Relaxed structures from a DFT study of the step O-H* + Hf(OMe)4 → O-Hf(OMe)3* + MeOH on hydroxylated monoclinic HfO2(-111), with 2.3 terminal OH and 2.3 bridging OH per nm²

They can include metastable forms, forms that only their symmetry keeps from distorting, and reference structures, such as a clean host or a free molecule. Many lattices were held, and may come from another functional. Learned potentials proposed many of the starting structures, and made any amorphous part.

A slab (3 C, 20 H, 37 Hf and 81 O atoms), relaxed in r2SCAN+rVV10 with the first 45 atoms held:
141
Lattice="11.8704 0 0 -4.9449 11.0328 0 0 0 25" pbc="T T F"
H 5.751 0.775 4.754
H 0.148 4.439 4.75
H 6.411 8.122 4.751
O 6.536 0.742 5.306
O 0.933 4.409 5.303
O 7.196 8.091 5.304
H 7.313 2.317 5.539
H 1.708 5.995 5.537
H -3.897 9.674 5.537
O 7.827 3.063 5.944
O 2.221 6.74 5.943
O -3.384 10.418 5.944
O 10.59 0.437 6.467
O 4.985 4.115 6.467
O -0.62 7.793 6.467
O 4.18 0.523 6.641
O -1.425 4.201 6.641
O 4.84 7.878 6.641
Hf 9.5 2.307 7.013
Hf 3.895 5.984 7.013
Hf -1.71 9.662 7.013
O 1.743 1.992 7.059
O 8.008 5.67 7.058
O 2.403 9.348 7.057
Hf 6.26 0.164 7.235
Hf 3.756 2.563 7.218
Hf 0.655 3.841 7.234
Hf -1.849 6.241 7.217
Hf 6.92 7.519 7.234
Hf 4.416 9.918 7.217
O 8.253 0.694 7.278
O 2.648 4.372 7.278
O -2.957 8.05 7.277
Hf 0.508 0.409 7.537
Hf 6.774 4.087 7.537
Hf 1.168 7.764 7.537
O 5.817 2.116 7.938
O 0.213 5.793 7.937
O 6.478 9.47 7.937
O -0.556 2.245 8.128
O 5.71 5.923 8.128
O 0.104 9.6 8.128
O 8.502 3.201 8.478
O 2.897 6.879 8.478
O -2.708 10.556 8.478
O 3.696 2.76 9.18
O -1.909 6.455 9.189
O 4.364 10.119 9.183
O 6.606 0.147 9.532
O 1.003 3.828 9.532
O 7.284 7.508 9.549
O 0.21 0.292 9.69
O 6.474 3.98 9.685
O 0.864 7.66 9.694
Hf 5.491 1.976 10.036
Hf 6.157 9.331 10.041
Hf -0.128 5.666 10.058
Hf -0.27 2.277 10.28
Hf 5.999 5.963 10.286
Hf 0.388 9.638 10.332
O 4.222 0.415 10.373
O 9.623 1.677 10.416
O -1.385 4.083 10.352
O 4.019 5.369 10.415
O 4.886 7.772 10.358
O -1.586 9.035 10.449
Hf 8.51 3.487 10.496
Hf 2.901 7.18 10.494
Hf -2.69 10.846 10.504
Hf 8.356 0.117 10.724
Hf 2.752 3.808 10.711
Hf -2.824 7.454 10.772
O 1.774 1.792 11.095
O 8.036 5.47 11.11
O 2.429 9.162 11.095
O 7.225 1.942 11.247
O 1.628 5.638 11.246
O -3.967 9.305 11.278
O 4.556 3.023 11.571
O -1.072 6.637 11.623
O 5.206 10.357 11.586
O -0.277 2.54 12.309
O 5.984 6.219 12.318
O 0.371 9.903 12.362
O 8.793 3.48 12.637
O 3.208 7.204 12.649
O -2.397 10.895 12.712
O 2.421 3.693 12.79
O 3.095 11.029 12.825
O -3.166 7.33 12.895
Hf 1.469 1.702 13.232
Hf 7.732 5.346 13.235
Hf 2.104 9.043 13.238
O 5.596 1.435 13.523
Hf 7.591 1.932 13.543
Hf 4.496 3.27 13.523
O -0.001 5.046 13.55
Hf 1.986 5.615 13.528
O 6.251 8.757 13.485
Hf -3.66 9.31 13.516
Hf 5.135 10.57 13.546
O 0.224 0.11 13.72
Hf -1.103 6.812 13.67
O 0.912 7.435 13.713
Hf -1.274 3.432 13.779
O 6.513 3.787 13.752
Hf 4.992 7.16 13.767
Hf -0.602 10.931 13.885
O 9.661 1.563 14.171
O 4.062 5.273 14.151
O -1.519 8.924 14.163
O 3.257 1.783 14.262
O 9.492 5.217 14.285
O 3.926 9.016 14.306
O 0.422 2.696 14.842
O 6.681 6.4 14.847
O 1.167 10.07 14.817
H 0.952 3.45 15.218
H 7.192 7.13 15.251
H 1.676 10.795 15.256
O 7.328 1.384 15.499
O 1.765 4.976 15.466
O -3.767 8.852 15.513
H 2.602 4.929 15.938
O -1.123 7.028 15.889
H 8.15 1.35 15.997
O -1.229 10.754 15.967
Hf -1.981 8.857 16.235
H -0.156 5.356 16.611
H 5.018 1.106 16.796
H 3.29 1.565 16.8
H -1.946 5.339 16.769
C -1.044 5.954 16.834
C 3.994 0.74 16.933
H -0.958 6.362 17.845
H 3.892 0.324 17.939
O -2.072 8.817 18.168
C -2.13 8.769 19.561
H -1.666 7.849 19.938
H -3.171 8.795 19.905
H -1.6 9.621 20.002

A slab (3 C, 20 H, 37 Hf and 81 O atoms), relaxed in rev-vdW-DF2 with the first 45 atoms held:
141
Lattice="11.8704 0 0 -4.9449 11.0328 0 0 0 25" pbc="T T F"
H 5.751 0.775 4.754
H 0.148 4.439 4.75
H 6.411 8.122 4.751
O 6.536 0.742 5.306
O 0.933 4.409 5.303
O 7.196 8.091 5.304
H 7.313 2.317 5.539
H 1.708 5.995 5.537
H -3.897 9.674 5.537
O 7.827 3.063 5.944
O 2.221 6.74 5.943
O -3.384 10.418 5.944
O 10.59 0.437 6.467
O 4.985 4.115 6.467
O -0.62 7.793 6.467
O 4.18 0.523 6.641
O -1.425 4.201 6.641
O 4.84 7.878 6.641
Hf 9.5 2.307 7.013
Hf 3.895 5.984 7.013
Hf -1.71 9.662 7.013
O 1.743 1.992 7.059
O 8.008 5.67 7.058
O 2.403 9.348 7.057
Hf 6.26 0.164 7.235
Hf 3.756 2.563 7.218
Hf 0.655 3.841 7.234
Hf -1.849 6.241 7.217
Hf 6.92 7.519 7.234
Hf 4.416 9.918 7.217
O 8.253 0.694 7.278
O 2.648 4.372 7.278
O -2.957 8.05 7.277
Hf 0.508 0.409 7.537
Hf 6.774 4.087 7.537
Hf 1.168 7.764 7.537
O 5.817 2.116 7.938
O 0.213 5.793 7.937
O 6.478 9.47 7.937
O -0.556 2.245 8.128
O 5.71 5.923 8.128
O 0.104 9.6 8.128
O 8.502 3.201 8.478
O 2.897 6.879 8.478
O -2.708 10.556 8.478
O 3.692 2.758 9.193
O -1.913 6.455 9.204
O 4.36 10.118 9.197
O 6.61 0.147 9.546
O 1.007 3.829 9.546
O 7.289 7.509 9.565
O 0.21 0.288 9.705
O 6.474 3.977 9.701
O 0.864 7.657 9.71
Hf 5.492 1.975 10.049
Hf -0.128 5.666 10.074
Hf 6.158 9.33 10.056
Hf -0.266 2.277 10.303
Hf 6.003 5.963 10.31
O 4.219 0.413 10.394
O 9.624 1.672 10.431
O -1.389 4.081 10.372
O 4.019 5.363 10.43
O 4.883 7.769 10.377
Hf 0.392 9.638 10.359
Hf 8.505 3.48 10.515
Hf 2.896 7.173 10.513
O -1.585 9.028 10.464
Hf -2.695 10.838 10.522
Hf 2.751 3.802 10.743
Hf 8.355 0.111 10.756
Hf -2.824 7.448 10.806
O 1.772 1.788 11.126
O 8.034 5.466 11.143
O 2.429 9.158 11.128
O 7.221 1.935 11.282
O 1.623 5.631 11.284
O -3.97 9.297 11.316
O 4.561 3.017 11.606
O 5.212 10.352 11.622
O -1.067 6.629 11.664
O -0.285 2.531 12.346
O 5.976 6.211 12.357
O 0.363 9.893 12.403
O 8.797 3.474 12.673
O 3.211 7.197 12.685
O -2.392 10.887 12.75
O 2.42 3.683 12.835
O -3.164 7.322 12.944
O 3.095 11.021 12.87
Hf 1.47 1.693 13.278
Hf 7.733 5.337 13.281
Hf 2.103 9.034 13.285
O 6.253 8.745 13.528
O 5.597 1.423 13.569
Hf 7.593 1.925 13.601
Hf 4.495 3.258 13.568
O 0 5.035 13.601
Hf 1.988 5.608 13.584
Hf -3.655 9.303 13.574
Hf 5.135 10.557 13.594
Hf -1.108 6.803 13.726
O 0.225 0.103 13.783
Hf -1.274 3.418 13.838
O 6.513 3.779 13.813
Hf 4.991 7.148 13.828
O 0.91 7.428 13.777
Hf -0.604 10.918 13.95
O 9.657 1.552 14.241
O 4.06 5.261 14.217
O -1.524 8.917 14.235
O 3.255 1.772 14.327
O 9.489 5.204 14.353
O 3.926 9.004 14.371
O 0.428 2.685 14.904
O 6.684 6.391 14.911
O 1.173 10.06 14.878
H 0.965 3.449 15.285
H 7.201 7.132 15.319
H 1.686 10.798 15.322
O 1.764 4.959 15.534
O 7.317 1.372 15.569
O -3.783 8.834 15.582
H 2.612 4.902 16.005
O -1.12 7.018 15.968
H 8.147 1.331 16.075
O -1.228 10.748 16.053
Hf -1.994 8.846 16.323
H -0.104 5.376 16.723
H -1.91 5.288 16.826
H 5.002 1.114 16.914
H 3.261 1.576 16.862
C -1.027 5.943 16.92
C 3.967 0.746 17.024
H -0.99 6.356 17.942
H 3.832 0.335 18.038
O -2.103 8.807 18.263
C -2.163 8.769 19.661
H -1.694 7.846 20.048
H -3.212 8.795 20.006
H -1.631 9.633 20.1

A slab (3 C, 20 H, 37 Hf and 81 O atoms), relaxed in PBEsol with the first 45 atoms held:
141
Lattice="11.8704 0 0 -4.9449 11.0328 0 0 0 25" pbc="T T F"
H 5.751 0.775 4.754
H 0.148 4.439 4.75
H 6.411 8.122 4.751
O 6.536 0.742 5.306
O 0.933 4.409 5.303
O 7.196 8.091 5.304
H 7.313 2.317 5.539
H 1.708 5.995 5.537
H -3.897 9.674 5.537
O 7.827 3.063 5.944
O 2.221 6.74 5.943
O -3.384 10.418 5.944
O 10.59 0.437 6.467
O 4.985 4.115 6.467
O -0.62 7.793 6.467
O 4.18 0.523 6.641
O -1.425 4.201 6.641
O 4.84 7.878 6.641
Hf 9.5 2.307 7.013
Hf 3.895 5.984 7.013
Hf -1.71 9.662 7.013
O 1.743 1.992 7.059
O 8.008 5.67 7.058
O 2.403 9.348 7.057
Hf 6.26 0.164 7.235
Hf 3.756 2.563 7.218
Hf 0.655 3.841 7.234
Hf -1.849 6.241 7.217
Hf 6.92 7.519 7.234
Hf 4.416 9.918 7.217
O 8.253 0.694 7.278
O 2.648 4.372 7.278
O -2.957 8.05 7.277
Hf 0.508 0.409 7.537
Hf 6.774 4.087 7.537
Hf 1.168 7.764 7.537
O 5.817 2.116 7.938
O 0.213 5.793 7.937
O 6.478 9.47 7.937
O -0.556 2.245 8.128
O 5.71 5.923 8.128
O 0.104 9.6 8.128
O 8.502 3.201 8.478
O 2.897 6.879 8.478
O -2.708 10.556 8.478
O 3.698 2.763 9.181
O -1.908 6.458 9.19
O 4.365 10.122 9.183
O 6.606 0.151 9.534
O 1.003 3.832 9.534
O 7.285 7.511 9.551
O 0.213 0.292 9.689
O 6.478 3.981 9.684
O 0.867 7.661 9.693
Hf 5.491 1.973 10.031
Hf 6.158 9.327 10.036
Hf -0.129 5.664 10.053
Hf -0.264 2.281 10.281
O -1.388 4.083 10.346
Hf 6.003 5.967 10.288
Hf 0.392 9.642 10.335
O 4.219 0.415 10.366
O 9.625 1.681 10.423
O 4.02 5.372 10.422
O 4.883 7.771 10.35
Hf 8.507 3.488 10.499
Hf 2.897 7.181 10.497
O -1.584 9.037 10.455
Hf -2.694 10.845 10.507
Hf 8.359 0.121 10.727
Hf 2.755 3.811 10.715
Hf -2.822 7.458 10.779
O 1.769 1.794 11.099
O 8.03 5.472 11.116
O 2.425 9.164 11.101
O 7.225 1.942 11.253
O 1.628 5.636 11.253
O -3.967 9.303 11.282
O 4.558 3.02 11.57
O -1.071 6.634 11.622
O 5.208 10.354 11.583
O -0.279 2.547 12.31
O 5.981 6.227 12.321
O 0.366 9.91 12.366
O 8.793 3.487 12.642
O 3.207 7.205 12.652
O -2.398 10.897 12.718
O 8.046 0.001 12.822
O 2.428 3.692 12.791
O -3.161 7.332 12.896
Hf 1.467 1.703 13.24
Hf 7.731 5.351 13.242
Hf 2.098 9.048 13.246
O 5.597 1.445 13.532
Hf 7.595 1.938 13.535
Hf 4.494 3.268 13.521
Hf 1.99 5.619 13.52
O 6.251 8.764 13.492
Hf -3.656 9.315 13.52
Hf 5.133 10.568 13.542
O 0.001 5.053 13.553
O 0.223 0.111 13.732
Hf -1.107 6.811 13.672
O 0.914 7.436 13.727
Hf -1.266 3.432 13.789
O 6.513 3.79 13.764
Hf 4.993 7.162 13.776
Hf -0.597 10.932 13.901
O 9.657 1.568 14.183
O 4.056 5.276 14.166
O -1.524 8.926 14.172
O 3.26 1.782 14.27
O 9.497 5.221 14.29
O 3.928 9.02 14.302
O 0.434 2.714 14.835
O 6.689 6.42 14.845
O 1.18 10.098 14.811
H 0.98 3.503 15.195
H 7.208 7.183 15.225
H 1.704 10.871 15.22
O 1.759 4.911 15.448
O 7.331 1.313 15.481
O -3.781 8.802 15.508
H 8.182 1.253 15.947
H 2.624 4.834 15.887
O -1.106 7.032 15.896
O -1.232 10.736 15.982
Hf -1.994 8.84 16.241
H -1.792 5.25 16.716
H 0.005 5.47 16.673
H 3.372 1.586 16.778
C -0.965 5.972 16.843
H 5.068 0.989 16.896
C 4.003 0.699 16.962
H -1 6.378 17.869
H 3.796 0.3 17.971
O -2.097 8.803 18.173
C -2.142 8.772 19.563
H -3.188 8.801 19.926
H -1.67 7.849 19.955
H -1.604 9.636 19.999
